Relaxed surfaces of NNb4As3 (P63/mmc)

Miller indices refer to the conventional cell with roughly a = 3.4 Å, c = 25.6 Å. A slab's termination, or an adsorbate's site, needn't be the most stable one. Unless it was free, the lattice is the bulk crystal's, which may come from another functional.

A (10-10) slab (24 As, 8 N and 32 Nb atoms), relaxed in r2SCAN with the first 32 atoms held:
64
Lattice="3.4183 0 0 0 25.1586 0 0 0 27.6082" pbc="T T F"
As 1.709 2.876 11.337
As 1.709 6.29 11.337
As 1.709 9.703 11.337
Nb 1.709 13.596 11.337
Nb 1.709 17.135 11.337
Nb 1.709 20.603 11.337
Nb 1.709 24.141 11.337
N 0 0 12.324
N 0 12.579 12.324
Nb 1.709 1.017 13.311
Nb 1.709 4.555 13.311
Nb 1.709 8.024 13.311
Nb 1.709 11.562 13.311
As 1.709 15.455 13.311
As 1.709 18.869 13.311
As 1.709 22.282 13.311
As 0 2.876 14.297
As 0 6.29 14.297
As 0 9.703 14.297
Nb 0 13.596 14.297
Nb 0 17.135 14.297
Nb 0 20.603 14.297
Nb 0 24.141 14.297
N 1.709 0 15.284
N 1.709 12.579 15.284
Nb 0 1.017 16.271
Nb 0 4.555 16.271
Nb 0 8.024 16.271
Nb 0 11.562 16.271
As 0 15.455 16.271
As 0 18.869 16.271
As 0 22.282 16.271
As 1.709 15.309 7.348
As 1.709 18.869 7.32
As 1.709 22.429 7.348
Nb 0 17.107 8.337
Nb 0 20.631 8.337
Nb 0 13.663 8.685
Nb 0 24.075 8.685
N 1.709 0.079 9.357
N 1.709 12.5 9.357
As 0 18.869 10.301
As 0 15.471 10.368
As 0 22.267 10.368
Nb 0 0.968 10.471
Nb 0 4.605 10.517
Nb 0 7.975 10.517
Nb 0 11.612 10.471
Nb 1.709 13.547 17.138
Nb 1.709 17.184 17.091
Nb 1.709 20.554 17.091
Nb 1.709 24.191 17.138
As 1.709 2.892 17.24
As 1.709 9.688 17.24
As 1.709 6.29 17.307
N 0 12.658 18.251
N 0 25.08 18.251
Nb 1.709 1.084 18.923
Nb 1.709 11.496 18.923
Nb 1.709 4.528 19.271
Nb 1.709 8.052 19.271
As 0 2.73 20.26
As 0 6.29 20.288
As 0 9.85 20.26

A (10-12) slab (24 As, 8 N and 32 Nb atoms), relaxed in r2SCAN:
64
Lattice="3.4183 0 0 0 25.8458 0 0 0 25.9493" pbc="T T F"
As 1.709 14.814 7.457
As 1.709 1.185 7.915
Nb 1.709 23.787 7.905
Nb 0 3.115 7.996
As 1.709 18.131 8.214
Nb 0 12.944 8.428
As 1.709 4.935 8.568
Nb 0 6.8 8.746
N 0 24.417 8.747
N 1.709 11.695 8.771
As 1.709 21.412 8.768
Nb 0 16.234 8.866
Nb 0 10.533 9.587
Nb 0 19.532 9.587
As 1.709 8.488 9.668
Nb 1.709 25.172 10.002
Nb 1.709 2.728 10.276
Nb 0 22.917 10.371
As 0 14.264 10.54
Nb 1.709 12.252 11.001
As 0 0.964 11.148
Nb 1.709 6.227 11.097
As 0 17.471 11.197
N 0 10.915 11.594
N 1.709 23.708 11.57
As 0 4.255 11.694
Nb 1.709 15.625 11.909
As 0 20.731 11.887
Nb 1.709 9.654 12.22
Nb 1.709 18.911 12.542
As 0 7.599 12.555
Nb 0 24.583 12.703
Nb 1.709 22.362 13.246
Nb 0 2.188 13.408
As 1.709 13.5 13.394
Nb 0 11.445 13.73
Nb 0 5.474 14.041
As 1.709 0.368 14.062
As 1.709 16.843 14.255
N 1.709 10.183 14.356
N 0 23.236 14.38
As 1.709 3.628 14.752
As 1.709 20.135 14.802
Nb 0 8.847 14.949
Nb 0 14.871 14.853
As 1.709 6.835 15.409
Nb 1.709 24.027 15.578
Nb 0 18.371 15.673
Nb 0 21.772 15.947
As 0 12.611 16.281
Nb 1.709 1.567 16.362
Nb 1.709 10.566 16.362
Nb 1.709 4.865 17.083
N 0 9.403 17.178
Nb 1.709 14.299 17.203
N 1.709 22.528 17.203
As 0 25.533 17.181
As 0 16.163 17.381
Nb 1.709 8.154 17.521
As 0 2.968 17.736
Nb 1.709 17.984 17.954
As 0 19.913 18.034
Nb 0 23.157 18.044
As 0 6.285 18.492

A (10-11) slab (24 As, 8 N and 32 Nb atoms), relaxed in r2SCAN with the first 27 atoms held:
64
Lattice="3.4183 0 0 1.7092 25.3321 0 0 0 27.793" pbc="T T F"
As 3.418 8.714 11.583
As 1.709 17.932 11.674
Nb 3.418 12.581 12.038
As 1.709 21.323 12.073
Nb 3.418 16.095 12.451
Nb 1.709 25.189 12.528
Nb 3.418 3.371 12.941
N 1.709 11.455 12.899
Nb 3.418 19.54 12.857
Nb 3.418 6.816 13.347
Nb 3.418 23.054 13.27
As 1.709 1.588 13.725
Nb 3.418 10.33 13.76
As 1.709 4.978 14.124
As 3.418 14.196 14.215
N 1.709 23.948 14.369
As 1.709 8.368 14.523
As 3.418 17.586 14.614
Nb 1.709 12.235 14.978
As 3.418 20.977 15.013
Nb 1.709 15.749 15.391
Nb 3.418 24.843 15.468
N 3.418 11.109 15.839
Nb 1.709 19.194 15.797
Nb 1.709 3.025 15.881
Nb 1.709 22.708 16.21
Nb 1.709 6.47 16.287
Nb 3.418 23.818 7.846
As 3.418 14.748 8.295
N 1.709 24.682 8.484
As 3.418 18.248 8.683
As 3.418 21.605 8.946
Nb 1.709 12.932 9.428
Nb 1.709 16.374 9.498
Nb 1.709 0.134 9.792
N 3.418 11.713 9.941
Nb 1.709 19.802 9.903
Nb 1.709 3.791 10.159
Nb 1.709 23.306 10.348
Nb 1.709 7.086 10.561
As 3.418 1.964 10.682
Nb 1.709 10.701 10.954
As 3.418 5.331 11.222
As 1.709 14.544 11.311
N 3.418 24.261 11.454
As 3.418 1.263 16.651
Nb 1.709 9.894 16.679
As 3.418 4.622 17.114
As 1.709 13.764 17.22
N 3.418 23.595 17.302
As 3.418 7.971 17.452
As 1.709 17.26 17.661
Nb 3.418 11.778 17.789
Nb 3.418 15.443 18.011
As 1.709 20.799 18.032
Nb 1.709 24.619 18.144
Nb 3.418 18.971 18.39
N 1.709 10.772 18.791
Nb 3.418 2.644 18.864
Nb 3.418 6.12 19.282
Nb 3.418 9.56 19.335
As 1.709 0.758 19.659
As 1.709 4.262 20.082
As 1.709 7.777 20.482

A (10-17) slab (30 As, 10 N and 40 Nb atoms), relaxed in r2SCAN with the first 28 atoms held:
80
Lattice="3.4183 0 0 1.7092 32.5941 0 0 0 25.3678" pbc="T T F"
As 3.418 0.965 10.742
Nb 1.709 14.886 10.702
Nb 3.418 19.499 10.667
N 3.418 13.474 10.818
Nb 1.709 12.061 10.933
As 3.418 25.982 10.893
Nb 1.709 2.889 11.048
Nb 3.418 7.448 10.968
As 1.709 21.466 11.008
As 3.418 16.949 11.123
Nb 1.709 30.87 11.083
N 1.709 28.83 11.96
As 1.709 8.117 12.797
Nb 1.709 26.79 12.837
As 3.418 3.6 12.912
Nb 3.418 22.177 12.872
Nb 3.418 13.004 12.988
Nb 1.709 17.617 12.952
As 3.418 31.677 13.027
N 1.709 11.592 13.103
Nb 3.418 10.179 13.218
As 1.709 24.1 13.178
Nb 3.418 1.007 13.333
Nb 1.709 5.566 13.253
As 3.418 19.583 13.293
As 1.709 15.067 13.408
Nb 3.418 28.988 13.368
N 3.418 26.948 14.245
N 1.709 32.368 7.796
As 1.709 11.846 8.141
As 1.709 27.834 8.227
As 1.709 2.844 8.339
As 3.418 7.344 8.271
N 1.709 15.267 8.476
As 3.418 23.307 8.493
Nb 3.418 25.897 8.454
Nb 1.709 30.402 8.494
As 1.709 18.763 8.624
Nb 1.709 21.322 8.553
Nb 3.418 16.541 8.682
Nb 1.709 0.143 8.771
Nb 1.709 9.233 8.835
Nb 3.418 13.781 8.78
Nb 3.418 4.698 8.885
N 3.418 30.653 9.653
As 3.418 10 10.538
Nb 1.709 24.048 10.512
Nb 3.418 28.621 10.483
As 1.709 5.464 10.637
As 3.418 6.246 15.065
Nb 3.418 24.901 15.065
As 1.709 1.762 15.162
Nb 1.709 20.279 15.201
Nb 1.709 11.177 15.31
Nb 3.418 15.734 15.278
As 1.709 29.851 15.257
N 3.418 9.755 15.38
Nb 1.709 8.278 15.466
As 3.418 22.236 15.474
Nb 3.418 3.723 15.632
As 1.709 17.719 15.595
As 3.418 13.202 15.688
Nb 1.709 27.182 15.701
Nb 3.418 31.768 15.686
N 1.709 25.166 16.472
Nb 1.709 23.113 17.244
Nb 3.418 18.54 17.339
Nb 3.418 9.422 17.398
Nb 1.709 13.975 17.396
Nb 3.418 6.665 17.511
Nb 1.709 1.878 17.625
As 1.709 4.445 17.642
N 1.709 7.931 17.704
Nb 3.418 25.355 17.681
Nb 1.709 29.885 17.708
As 1.709 32.483 17.703
As 1.709 20.436 17.885
As 3.418 27.956 17.879
As 3.418 15.868 17.961
As 1.709 11.346 18.07

A (10-13) slab (24 As, 8 N and 32 Nb atoms), relaxed in r2SCAN with the first 25 atoms held:
64
Lattice="3.4183 0 0 1.7092 26.6801 0 0 0 26.723" pbc="T T F"
As 1.709 18.712 11.424
N 3.418 21.753 11.451
As 1.709 24.794 11.477
Nb 3.418 16.801 11.795
As 3.418 11.289 11.943
Nb 1.709 3.296 12.261
Nb 1.709 9.208 12.254
As 3.418 1.332 12.614
Nb 1.709 22.384 12.72
N 3.418 7.92 12.846
Nb 3.418 20.137 12.973
As 3.418 14.508 13.079
Nb 1.709 6.633 13.438
Nb 1.709 12.544 13.432
As 3.418 4.551 13.75
Nb 1.709 25.72 13.897
As 3.418 17.727 14.215
N 1.709 20.768 14.242
As 3.418 23.808 14.269
Nb 1.709 15.815 14.587
As 1.709 10.304 14.734
Nb 3.418 8.222 15.046
Nb 3.418 2.311 15.052
As 1.709 0.347 15.405
Nb 3.418 21.398 15.511
Nb 3.418 22.1 7.835
As 3.418 19.621 8.36
As 3.418 25.487 8.384
Nb 3.418 0.671 8.718
N 1.709 22.704 8.701
As 1.709 12.175 9.061
Nb 1.709 17.827 9.142
As 1.709 2.336 9.578
Nb 3.418 4.138 9.782
Nb 3.418 10.139 9.758
N 1.709 8.861 10.003
Nb 3.418 23.345 10.041
As 1.709 15.492 10.141
Nb 1.709 21.064 10.198
Nb 3.418 13.481 10.597
Nb 3.418 7.65 10.78
As 1.709 5.611 10.921
Nb 3.418 26.676 10.96
N 1.709 6.954 15.651
Nb 1.709 19.134 15.665
As 1.709 13.547 15.847
Nb 3.418 5.579 16.191
Nb 3.418 11.573 16.358
As 1.709 3.538 16.506
Nb 3.418 24.777 16.709
N 3.418 19.753 17.02
As 1.709 16.815 17.142
Nb 3.418 14.913 17.199
As 1.709 22.793 17.246
Nb 1.709 7.179 17.691
As 3.418 9.237 17.687
Nb 1.709 1.346 17.873
Nb 1.709 20.383 17.877
As 1.709 26.026 18.248
N 3.418 5.959 18.448
Nb 1.709 4.674 18.697
Nb 1.709 10.886 18.68
As 3.418 12.81 18.773
As 3.418 2.662 19.41

A (20-21) slab (48 As, 16 N and 64 Nb atoms), relaxed in r2SCAN with the first 57 atoms held:
128
Lattice="3.4183 0 0 1.7092 50.4041 0 0 0 28.7258" pbc="T T F"
Nb 1.709 23.81 11.84
As 3.418 40.312 11.823
As 3.418 43.72 12.023
N 3.418 12.21 12.146
As 1.709 27.697 12.069
As 3.418 47.127 12.224
As 1.709 31.104 12.27
Nb 1.709 0.61 12.452
As 1.709 34.512 12.47
Nb 1.709 4.142 12.66
Nb 1.709 38.398 12.699
Nb 1.709 7.604 12.864
N 3.418 24.767 12.885
Nb 1.709 41.93 12.907
Nb 1.709 11.137 13.072
Nb 1.709 45.393 13.11
As 1.709 15.023 13.3
Nb 1.709 48.925 13.318
As 3.418 2.408 13.547
As 1.709 18.431 13.501
N 3.418 37.325 13.624
As 3.418 5.815 13.747
As 1.709 21.838 13.701
As 3.418 9.223 13.948
Nb 1.709 25.725 13.93
Nb 1.709 29.257 14.138
Nb 3.418 13.109 14.176
Nb 1.709 32.72 14.342
Nb 3.418 16.641 14.384
N 3.418 49.883 14.363
Nb 1.709 36.252 14.549
Nb 3.418 20.104 14.588
Nb 3.418 23.636 14.796
As 1.709 40.138 14.778
As 3.418 27.523 15.024
As 1.709 43.546 14.979
N 1.709 12.036 15.102
As 3.418 30.93 15.225
As 1.709 46.953 15.179
Nb 3.418 0.436 15.408
As 3.418 34.338 15.425
Nb 3.418 3.968 15.616
Nb 3.418 38.224 15.654
Nb 3.418 7.431 15.819
N 1.709 24.594 15.841
Nb 3.418 41.756 15.862
Nb 3.418 10.963 16.027
Nb 3.418 45.219 16.066
As 3.418 14.849 16.256
Nb 3.418 48.751 16.273
As 1.709 2.234 16.502
As 3.418 18.257 16.456
N 1.709 37.151 16.579
As 1.709 5.641 16.702
As 3.418 21.664 16.657
As 1.709 9.049 16.903
Nb 3.418 25.551 16.885
As 1.709 15.265 7.334
As 1.709 18.808 7.505
As 1.709 22.349 7.751
Nb 1.709 49.373 7.859
Nb 3.418 16.998 8.421
N 3.418 50.273 8.446
Nb 3.418 13.561 8.592
Nb 3.418 20.502 8.63
As 1.709 40.342 8.824
As 1.709 43.866 9.013
As 1.709 47.229 9.086
N 1.709 12.372 9.195
Nb 3.418 23.901 9.194
Nb 3.418 0.73 9.704
Nb 3.418 4.414 9.849
N 1.709 25.021 9.929
Nb 3.418 42.042 9.929
Nb 3.418 7.676 10.039
Nb 3.418 38.585 10.058
Nb 3.418 45.485 10.146
Nb 3.418 11.409 10.241
As 3.418 15.267 10.376
Nb 3.418 49.008 10.386
As 1.709 2.612 10.479
As 3.418 18.628 10.481
N 1.709 37.405 10.653
As 1.709 5.992 10.848
As 3.418 21.992 10.769
As 1.709 9.411 10.865
Nb 3.418 25.843 11.094
Nb 1.709 13.376 11.242
Nb 1.709 16.87 11.438
Nb 3.418 29.47 11.353
N 1.709 50.027 11.434
Nb 1.709 20.261 11.635
Nb 3.418 32.834 11.552
Nb 3.418 36.459 11.726
Nb 1.709 12.895 17.009
Nb 3.418 29.097 17.091
Nb 1.709 16.526 17.175
Nb 3.418 32.485 17.288
N 1.709 49.698 17.314
Nb 1.709 19.891 17.373
Nb 3.418 35.972 17.486
Nb 1.709 23.517 17.63
As 3.418 39.872 17.808
As 1.709 27.366 17.957
As 3.418 43.399 18.044
Nb 1.709 0.361 18.104
N 3.418 11.948 18.071
As 1.709 30.726 18.246
As 3.418 46.954 18.203
As 1.709 34.08 18.355
Nb 1.709 37.917 18.488
Nb 1.709 41.603 18.483
Nb 1.709 3.78 18.599
Nb 1.709 10.752 18.681
Nb 1.709 45.15 18.664
Nb 1.709 7.281 18.801
N 3.418 24.338 18.796
As 3.418 1.939 19.513
Nb 1.709 25.456 19.531
N 3.418 36.961 19.544
As 3.418 5.47 19.706
As 3.418 9.016 19.906
Nb 1.709 28.851 20.098
Nb 1.709 35.777 20.147
Nb 1.709 32.349 20.311
As 3.418 27.006 20.976
As 3.418 30.541 21.224
As 3.418 34.075 21.405

A (20-23) slab (48 As, 16 N and 64 Nb atoms), relaxed in r2SCAN with the first 55 atoms held:
128
Lattice="3.4183 0 0 1.7092 51.0949 0 0 0 28.3045" pbc="T T F"
Nb 3.418 2.771 11.76
Nb 3.418 48.207 11.763
As 1.709 20.743 11.926
Nb 3.418 15.502 12.003
N 1.709 10.844 12.183
As 1.709 33.473 12.169
As 3.418 39.31 12.197
As 1.709 0.946 12.44
Nb 3.418 6.187 12.363
Nb 3.418 18.918 12.606
Nb 1.709 24.577 12.602
Nb 1.709 37.307 12.845
As 3.418 42.671 12.79
N 1.709 49.037 12.911
As 1.709 4.307 13.033
Nb 3.418 9.671 12.978
Nb 3.418 22.402 13.221
Nb 1.709 28.061 13.217
As 3.418 46.033 13.383
Nb 1.709 40.792 13.46
As 1.709 7.669 13.626
N 3.418 36.134 13.64
As 3.418 13.505 13.654
Nb 1.709 31.477 13.82
As 3.418 26.236 13.897
Nb 1.709 44.208 14.063
Nb 3.418 49.867 14.06
As 3.418 16.867 14.248
Nb 1.709 11.503 14.303
N 1.709 23.232 14.369
Nb 1.709 34.961 14.435
As 3.418 29.597 14.491
Nb 1.709 2.256 14.675
Nb 1.709 47.692 14.678
As 3.418 20.228 14.841
Nb 1.709 14.987 14.918
N 3.418 10.33 15.098
As 3.418 32.959 15.084
As 1.709 38.795 15.112
Nb 1.709 5.672 15.278
As 3.418 0.431 15.355
Nb 1.709 18.403 15.521
Nb 3.418 24.062 15.518
As 1.709 42.157 15.705
Nb 3.418 36.793 15.761
N 3.418 48.522 15.827
As 3.418 3.793 15.948
Nb 1.709 9.156 15.893
Nb 1.709 21.887 16.136
Nb 3.418 27.546 16.133
As 1.709 45.518 16.299
Nb 3.418 40.277 16.376
As 3.418 7.154 16.542
As 1.709 12.99 16.57
N 1.709 35.62 16.556
As 3.418 14.427 7.752
Nb 3.418 23.48 7.85
As 3.418 17.889 8.35
N 1.709 24.306 8.537
Nb 1.709 12.564 8.796
As 3.418 21.208 8.819
Nb 1.709 15.975 9.048
As 1.709 39.692 9.222
As 3.418 1.165 9.311
N 3.418 11.335 9.257
Nb 1.709 48.841 9.264
Nb 1.709 3.041 9.4
Nb 1.709 19.357 9.673
Nb 1.709 6.628 9.773
As 1.709 43.179 9.824
As 3.418 4.824 9.934
Nb 3.418 25.013 9.887
N 3.418 49.569 10.025
Nb 1.709 10.273 10.206
Nb 3.418 37.806 10.242
Nb 1.709 22.825 10.318
As 1.709 46.55 10.272
Nb 3.418 28.64 10.464
Nb 3.418 41.259 10.517
As 3.418 8.268 10.663
N 1.709 36.561 10.697
As 1.709 14.054 10.766
As 1.709 26.788 10.883
Nb 3.418 31.909 11.055
Nb 3.418 44.673 11.129
As 1.709 17.365 11.314
Nb 1.709 50.398 11.261
Nb 3.418 12.097 11.418
N 3.418 23.713 11.477
As 1.709 30.118 11.613
Nb 3.418 35.495 11.653
Nb 3.418 30.902 16.719
As 1.709 25.74 16.8
Nb 1.709 49.417 16.963
Nb 3.418 10.964 17.084
Nb 3.418 43.747 17.121
As 1.709 16.356 17.219
N 3.418 22.705 17.277
Nb 3.418 34.343 17.321
As 1.709 29.043 17.464
Nb 3.418 47.177 17.457
Nb 3.418 1.801 17.613
Nb 3.418 14.529 17.627
As 1.709 19.85 17.845
N 1.709 9.903 18.042
As 1.709 32.365 17.962
Nb 3.418 18.005 18.13
As 3.418 38.181 18.086
Nb 3.418 5.209 18.222
Nb 1.709 23.679 18.176
Nb 3.418 8.659 18.497
Nb 1.709 36.162 18.538
As 3.418 51.025 18.47
N 1.709 48.01 18.68
As 1.709 3.29 18.917
Nb 1.709 39.845 18.943
As 3.418 41.659 18.871
Nb 1.709 26.976 19.096
Nb 1.709 43.449 19.432
As 1.709 6.772 19.517
N 3.418 35.091 19.478
As 3.418 45.348 19.487
Nb 3.418 48.718 19.461
Nb 1.709 30.422 19.703
As 3.418 25.051 19.78
Nb 1.709 33.844 19.939
As 3.418 28.525 20.404
As 3.418 32.009 20.99

A (20-27) slab (48 As, 16 N and 64 Nb atoms), relaxed in r2SCAN with the first 62 atoms held:
128
Lattice="3.4183 0 0 1.7092 54.4172 0 0 0 27.1669" pbc="T T F"
Nb 1.709 2.534 11.289
Nb 3.418 25.972 11.337
Nb 1.709 33.578 11.268
As 3.418 41.462 11.313
As 3.418 10.533 11.382
N 3.418 21.008 11.427
Nb 1.709 49.345 11.358
As 3.418 0.555 11.541
Nb 3.418 16.045 11.517
As 3.418 31.483 11.472
Nb 3.418 47.089 11.496
Nb 1.709 8.438 11.586
As 1.709 24.044 11.61
Nb 1.709 39.482 11.565
N 3.418 7.122 12.111
Nb 1.709 5.806 12.636
As 3.418 44.618 12.613
As 3.418 13.689 12.682
Nb 1.709 21.573 12.727
Nb 3.418 29.179 12.658
Nb 1.709 52.617 12.705
As 3.418 3.711 12.841
As 1.709 37.178 12.75
N 1.709 47.653 12.796
Nb 1.709 11.71 12.934
Nb 3.418 19.316 12.865
As 1.709 27.2 12.91
Nb 1.709 42.69 12.886
Nb 3.418 35.083 12.955
As 3.418 50.688 12.979
N 1.709 33.767 13.48
Nb 3.418 1.407 14.026
As 3.418 16.846 13.982
Nb 3.418 32.451 14.005
As 1.709 9.406 14.119
Nb 1.709 24.845 14.074
As 1.709 40.334 14.05
Nb 3.418 48.218 14.095
N 1.709 19.881 14.164
As 1.709 30.356 14.21
Nb 1.709 45.961 14.233
Nb 3.418 7.311 14.324
Nb 1.709 14.917 14.255
As 3.418 22.916 14.347
Nb 3.418 38.355 14.302
As 3.418 53.845 14.278
N 1.709 5.995 14.849
Nb 3.418 4.679 15.374
As 1.709 12.562 15.419
Nb 1.709 28.052 15.395
As 1.709 43.491 15.35
Nb 3.418 51.49 15.443
Nb 3.418 20.446 15.464
As 3.418 36.051 15.488
N 3.418 46.526 15.533
As 1.709 2.584 15.578
Nb 1.709 18.189 15.602
As 3.418 26.073 15.647
Nb 3.418 41.562 15.623
Nb 3.418 10.583 15.671
Nb 1.709 33.956 15.692
As 1.709 49.561 15.716
Nb 3.418 21.519 7.837
As 3.418 19.028 8.25
As 1.709 11.554 8.553
As 3.418 24.925 8.635
N 1.709 22.093 8.728
As 1.709 1.458 8.771
Nb 3.418 3.36 8.859
Nb 1.709 17.211 8.963
Nb 3.418 9.479 9.147
Nb 1.709 26.743 9.081
Nb 1.709 48.105 9.144
N 1.709 8.193 9.325
As 1.709 45.637 9.622
As 1.709 14.818 9.801
As 3.418 38.231 9.947
As 1.709 4.883 9.996
Nb 3.418 6.935 10.042
As 3.418 28.374 10.023
N 3.418 48.754 10.001
Nb 3.418 12.786 10.148
Nb 1.709 20.376 10.148
Nb 3.418 22.664 10.098
Nb 1.709 30.196 10.137
As 1.709 51.742 10.102
Nb 3.418 53.642 10.159
Nb 3.418 43.814 10.305
Nb 1.709 36.161 10.497
N 3.418 34.824 10.659
As 1.709 17.969 11.301
N 3.418 32.659 16.227
Nb 1.709 31.26 16.698
Nb 1.709 0.33 16.813
Nb 3.418 13.892 16.802
Nb 3.418 23.772 16.834
As 3.418 39.234 16.766
Nb 1.709 47.138 16.83
Nb 1.709 6.182 16.918
As 1.709 15.79 16.866
As 3.418 29.207 16.908
Nb 3.418 44.841 16.878
As 3.418 8.234 16.964
N 3.418 18.76 16.951
Nb 1.709 37.235 17.171
As 1.709 52.715 17.164
As 1.709 21.785 17.262
N 3.418 4.924 17.635
Nb 1.709 3.638 17.813
Nb 1.709 19.376 17.832
Nb 1.709 50.331 18.037
Nb 1.709 9.756 18.102
As 3.418 11.659 18.189
Nb 3.418 26.949 18.163
Nb 1.709 40.534 18.183
As 3.418 42.437 18.216
Nb 3.418 32.783 18.276
N 1.709 45.405 18.252
As 3.418 1.564 18.407
As 1.709 24.936 18.442
As 1.709 34.839 18.382
As 3.418 48.503 18.727
N 1.709 31.526 18.968
Nb 3.418 46.017 19.131
Nb 3.418 30.23 19.153
Nb 3.418 36.43 19.464
As 1.709 38.347 19.644
As 1.709 28.186 19.764

A (11-20) slab (42 As, 14 N and 56 Nb atoms), relaxed in r2SCAN:
112
Lattice="5.9207 0 0 0 25.1586 0 0 0 25.035" pbc="T T F"
As 1.143 6.29 6.943
As 4.778 18.869 6.943
As 0.939 2.557 7.101
As 0.939 10.022 7.101
As 4.981 15.136 7.101
As 4.981 22.602 7.101
N 2.96 0 7.531
N 2.96 12.579 7.531
Nb 4.752 0.919 7.735
Nb 5.343 4.53 7.678
Nb 5.343 8.05 7.678
Nb 4.752 11.66 7.735
Nb 1.169 13.498 7.735
Nb 0.577 17.109 7.678
Nb 0.577 20.629 7.678
Nb 1.169 24.239 7.735
As 3.879 6.29 8.942
As 2.042 18.869 8.942
Nb 1.838 4.546 8.954
Nb 1.838 8.033 8.954
Nb 4.083 17.125 8.954
Nb 4.083 20.612 8.954
As 3.89 2.911 9.063
As 3.89 9.669 9.063
As 2.03 15.49 9.063
As 2.03 22.248 9.063
N 0 0 9.219
Nb 2.018 1.068 9.244
Nb 2.018 11.511 9.244
N 0 12.579 9.219
Nb 3.903 13.647 9.244
Nb 3.903 24.09 9.244
As 0.984 6.29 10.744
As 4.937 18.869 10.744
Nb 4.919 1.068 10.846
As 0.957 2.927 10.802
Nb 4.908 4.588 10.752
Nb 4.908 7.992 10.752
As 0.957 9.652 10.802
Nb 4.919 11.511 10.846
Nb 1.001 13.648 10.846
As 4.964 15.506 10.802
Nb 1.013 17.167 10.752
Nb 1.013 20.571 10.752
As 4.964 22.232 10.802
Nb 1.001 24.09 10.846
N 2.96 0 10.919
N 2.96 12.579 10.919
N 0 0 12.517
Nb 1.944 1.051 12.517
As 3.927 2.939 12.517
Nb 1.94 4.595 12.517
As 3.929 6.29 12.517
Nb 1.94 7.984 12.517
As 3.927 9.64 12.517
Nb 1.944 11.528 12.517
N 0 12.579 12.517
Nb 3.977 13.63 12.517
As 1.994 15.518 12.517
Nb 3.98 17.175 12.517
As 1.992 18.869 12.517
Nb 3.98 20.563 12.517
As 1.994 22.219 12.517
Nb 3.977 24.107 12.517
N 2.96 0 14.116
N 2.96 12.579 14.116
Nb 4.919 1.068 14.189
As 0.957 2.927 14.233
As 0.957 9.652 14.233
Nb 4.919 11.511 14.189
Nb 1.001 13.648 14.189
As 4.964 15.506 14.233
As 4.964 22.232 14.233
Nb 1.001 24.09 14.189
Nb 4.908 4.588 14.283
As 0.984 6.29 14.291
Nb 4.908 7.992 14.283
Nb 1.013 17.167 14.283
As 4.937 18.869 14.291
Nb 1.013 20.571 14.283
N 0 0 15.816
Nb 2.018 1.068 15.791
Nb 2.018 11.511 15.791
N 0 12.579 15.816
Nb 3.903 13.647 15.791
Nb 3.903 24.09 15.791
As 3.89 2.911 15.971
As 3.89 9.669 15.971
As 2.03 15.49 15.971
As 2.03 22.248 15.971
Nb 1.838 4.546 16.081
As 3.879 6.29 16.093
Nb 1.838 8.033 16.081
Nb 4.083 17.125 16.081
As 2.042 18.869 16.093
Nb 4.083 20.612 16.081
Nb 4.752 0.919 17.3
Nb 4.752 11.66 17.3
Nb 1.169 13.498 17.3
Nb 1.169 24.239 17.3
Nb 5.343 4.53 17.357
Nb 5.343 8.05 17.357
Nb 0.577 17.109 17.357
Nb 0.577 20.629 17.357
N 2.96 0 17.504
N 2.96 12.579 17.504
As 0.939 2.557 17.934
As 0.939 10.022 17.934
As 4.981 15.136 17.934
As 4.981 22.602 17.934
As 1.143 6.29 18.092
As 4.778 18.869 18.092
